Relaxed crystal structures

K5ZnAs2Br (P3m1), relaxed in r2SCAN:
{"group": "P3m1", "cell": {"a": 5.742, "c": 11.363}, "sites": [["Zn", "1a", 0, 0, 0], ["As", "1a", 0, 0, 0.2016], ["As", "1a", 0, 0, 0.7995], ["K", "1a", 0, 0, 0.497], ["K", "1c", "2/3", "1/3", 0.0996], ["K", "1b", "1/3", "2/3", 0.2607], ["K", "1c", "2/3", "1/3", 0.7011], ["K", "1b", "1/3", "2/3", 0.8482], ["Br", "1b", "1/3", "2/3", 0.5431]]}

K2Na2ZnAs2 (R-3m), relaxed in r2SCAN:
{"group": "R-3m", "cell": {"a": 5.312, "c": 27.42}, "sites": [["Zn", "3a", 0, 0, 0], ["As", "6c", 0, 0, 0.083], ["K", "6c", 0, 0, 0.2073], ["Na", "6c", 0, 0, 0.3875]]}

HeK4ZnAs2 (R-3m), relaxed in r2SCAN:
{"group": "R-3m", "cell": {"a": 5.741, "c": 26.939}, "sites": [["Zn", "3a", 0, 0, 0], ["As", "6c", 0, 0, 0.0848], ["K", "6c", 0, 0, 0.2088], ["K", "6c", 0, 0, 0.3824], ["He", "3b", 0, 0, 0.5]]}
